Relaxed structures: P-3m1 Cs2PtC2(10-10) on F-43m ZnSe(110)

3 cells of Cs2PtC2(10-10) on 4 of ZnSe(110), with [1-210] along [001]; the film is strained by +2.4% and +0.1% in the plane and −1.0% along its normal. The learned potential PET-MAD placed the film on the substrate, for up to three pairs of terminations. DFT then relaxed up to 6 Å on each side of the interface, with the rest of the substrate held and the rest of the film rigid, and the same atoms of each slab alone.

The interface (30 C, 30 Cs, 15 Pt, 40 Se and 40 Zn atoms), relaxed in r2SCAN+rVV10:
155
Lattice="0 5.6447 0 -15.9657 0 0 0 0 57.6" pbc="T T F"
Se -11.977 4.357 7.162
Se -7.986 4.357 7.162
Se -3.995 4.357 7.162
Se -0.003 4.357 7.162
Zn -13.975 3.236 7.795
Zn -9.983 3.236 7.795
Zn -5.992 3.236 7.795
Zn -2 3.236 7.795
Zn -11.973 5.633 9.231
Zn -7.982 5.633 9.231
Zn -3.991 5.633 9.231
Zn 0.001 5.633 9.231
Se -13.971 1.408 9.332
Se -9.979 1.408 9.332
Se -5.988 1.408 9.332
Se -1.996 1.408 9.332
Zn -13.969 2.833 11.331
Zn -9.977 2.833 11.331
Zn -5.986 2.833 11.331
Zn -1.994 2.833 11.331
Se -11.974 4.252 11.287
Se -7.982 4.252 11.287
Se -3.991 4.252 11.287
Se 0 4.252 11.287
Zn -11.974 0 13.301
Zn -7.983 0 13.301
Zn -3.991 0 13.301
Zn 0 0 13.301
Se -13.97 1.411 13.301
Se -9.979 1.411 13.301
Se -5.987 1.411 13.301
Se -1.996 1.411 13.301
Zn -13.97 2.822 15.296
Zn -9.979 2.822 15.296
Zn -5.987 2.822 15.296
Zn -1.996 2.822 15.296
Se -11.974 4.234 15.296
Se -7.983 4.234 15.296
Se -3.991 4.234 15.296
Se 0 4.234 15.296
Zn -11.974 0 17.292
Zn -7.983 0 17.292
Zn -3.991 0 17.292
Zn 0 0 17.292
Se -13.97 1.411 17.292
Se -9.979 1.411 17.292
Se -5.987 1.411 17.292
Se -1.996 1.411 17.292
Zn -13.97 2.822 19.288
Zn -9.979 2.822 19.288
Zn -5.987 2.822 19.288
Zn -1.996 2.822 19.288
Se -11.974 4.234 19.288
Se -7.983 4.234 19.288
Se -3.991 4.234 19.288
Se 0 4.234 19.288
Zn -15.96 0.01 21.256
Zn -11.971 0.016 21.253
Zn -7.988 0.016 21.252
Zn -3.994 0.011 21.254
Se -13.967 1.438 21.316
Se -9.98 1.445 21.323
Se -5.99 1.433 21.311
Se -1.994 1.426 21.305
Se -7.985 4.249 23.28
Se -3.995 4.215 23.261
Se 0.001 4.225 23.27
Se -11.972 4.256 23.286
Zn -13.963 2.808 23.373
Zn -9.979 2.817 23.385
Zn -5.996 2.797 23.367
Zn -1.995 2.789 23.355
Zn -15.944 0.41 24.798
Zn -4.008 0.393 24.791
Zn -11.961 0.482 24.776
Zn -8.007 0.472 24.769
Se -2 1.491 25.422
Se -13.974 1.548 25.466
Se -5.984 1.523 25.453
Se -9.978 1.581 25.499
Cs -12.363 3.901 27.917
Cs -7.21 3.947 27.947
Cs -1.763 4.011 28.019
C -14.124 1.136 29.516
C -12.848 1.119 29.528
Pt -10.824 1.116 29.523
C -8.803 1.126 29.518
C -7.526 1.134 29.533
Pt -5.503 1.146 29.524
C -3.481 1.163 29.527
Pt -0.177 1.159 29.536
C -2.205 1.173 29.551
Cs -14.782 3.969 31.157
Cs -9.495 3.95 31.175
Cs -4.189 3.975 31.16
Cs -12.371 1.135 32.762
Cs -7.042 1.134 32.762
Cs -1.728 1.139 32.766
C -14.228 3.957 34.375
C -12.964 3.959 34.372
Pt -10.935 3.957 34.373
C -8.906 3.957 34.375
C -7.642 3.959 34.372
Pt -5.613 3.957 34.373
C -3.585 3.957 34.375
C -2.32 3.959 34.372
Pt -0.291 3.957 34.373
Cs -14.798 1.135 35.98
Cs -9.476 1.135 35.98
Cs -4.154 1.135 35.98
Cs -12.38 3.96 37.601
Cs -7.059 3.96 37.601
Cs -1.737 3.96 37.601
C -14.228 1.135 39.209
C -12.964 1.137 39.206
Pt -10.935 1.134 39.207
C -8.906 1.135 39.209
C -7.642 1.137 39.206
Pt -5.613 1.134 39.207
C -3.585 1.135 39.209
C -2.32 1.137 39.206
Pt -0.291 1.134 39.207
Cs -14.798 3.957 40.814
Cs -9.476 3.957 40.814
Cs -4.154 3.957 40.814
Cs -12.38 1.138 42.435
Cs -7.059 1.138 42.435
Cs -1.737 1.138 42.435
C -14.228 3.957 44.043
C -12.964 3.959 44.04
Pt -10.935 3.957 44.042
C -8.906 3.957 44.043
C -7.642 3.959 44.04
Pt -5.613 3.957 44.042
C -3.585 3.957 44.043
C -2.32 3.959 44.04
Pt -0.291 3.957 44.042
Cs -14.798 1.135 45.649
Cs -9.476 1.135 45.649
Cs -4.154 1.135 45.649
Cs -12.362 3.949 47.206
Cs -7.04 3.949 47.206
Cs -1.718 3.949 47.206
C -14.473 1.124 48.833
C -13.2 1.123 48.85
Pt -11.178 1.119 48.85
C -9.152 1.124 48.833
C -7.878 1.123 48.85
Pt -5.856 1.119 48.85
C -3.83 1.124 48.833
C -2.556 1.123 48.85
Pt -0.534 1.119 48.85
Cs -14.688 3.95 50.388
Cs -9.366 3.95 50.388
Cs -4.044 3.95 50.388

The strained slab of P-3m1 Cs2PtC2(10-10) alone (30 C, 30 Cs and 15 Pt atoms), relaxed in r2SCAN+rVV10:
75
Lattice="0 5.6447 0 -15.9657 0 0 0 0 35.84" pbc="T T F"
Cs -12.397 3.939 6.758
Cs -7.075 3.939 6.759
Cs -1.753 3.939 6.758
Pt -15.96 1.116 8.247
C -13.936 1.115 8.239
Pt -10.638 1.116 8.247
C -8.614 1.115 8.239
Pt -5.316 1.116 8.247
C -3.292 1.115 8.239
C -12.661 1.115 8.254
C -7.339 1.115 8.254
C -2.017 1.115 8.254
Cs -14.77 3.935 9.912
Cs -9.448 3.935 9.912
Cs -4.126 3.935 9.912
Cs -12.33 1.109 11.477
Cs -7.008 1.109 11.477
Cs -1.686 1.109 11.477
C -14.212 3.929 13.093
C -12.947 3.931 13.09
Pt -10.918 3.929 13.091
C -8.89 3.929 13.093
C -7.625 3.931 13.09
Pt -5.597 3.929 13.091
C -3.568 3.929 13.093
C -2.304 3.931 13.09
Pt -0.275 3.929 13.091
Cs -14.781 1.107 14.698
Cs -9.46 1.107 14.698
Cs -4.138 1.107 14.698
Cs -12.364 3.932 16.319
Cs -7.042 3.932 16.319
Cs -1.72 3.932 16.319
C -14.212 1.107 17.927
C -12.947 1.109 17.924
Pt -10.918 1.106 17.925
C -8.89 1.107 17.927
C -7.625 1.109 17.924
Pt -5.597 1.106 17.925
C -3.568 1.107 17.927
C -2.304 1.109 17.924
Pt -0.275 1.106 17.925
Cs -14.781 3.929 19.532
Cs -9.46 3.929 19.532
Cs -4.138 3.929 19.532
Cs -12.364 1.11 21.153
Cs -7.042 1.11 21.153
Cs -1.72 1.11 21.153
C -14.212 3.929 22.761
C -12.947 3.931 22.758
Pt -10.918 3.929 22.76
C -8.89 3.929 22.761
C -7.625 3.931 22.758
Pt -5.597 3.929 22.76
C -3.568 3.929 22.761
C -2.304 3.931 22.758
Pt -0.275 3.929 22.76
Cs -14.781 1.107 24.367
Cs -9.46 1.107 24.367
Cs -4.138 1.107 24.367
Cs -12.345 3.921 25.924
Cs -7.023 3.921 25.924
Cs -1.701 3.921 25.924
C -14.457 1.095 27.551
C -13.183 1.095 27.568
Pt -11.161 1.091 27.568
C -9.135 1.095 27.551
C -7.861 1.095 27.568
Pt -5.839 1.091 27.568
C -3.813 1.095 27.551
C -2.539 1.095 27.568
Pt -0.517 1.091 27.568
Cs -14.671 3.922 29.106
Cs -9.349 3.922 29.106
Cs -4.027 3.922 29.106
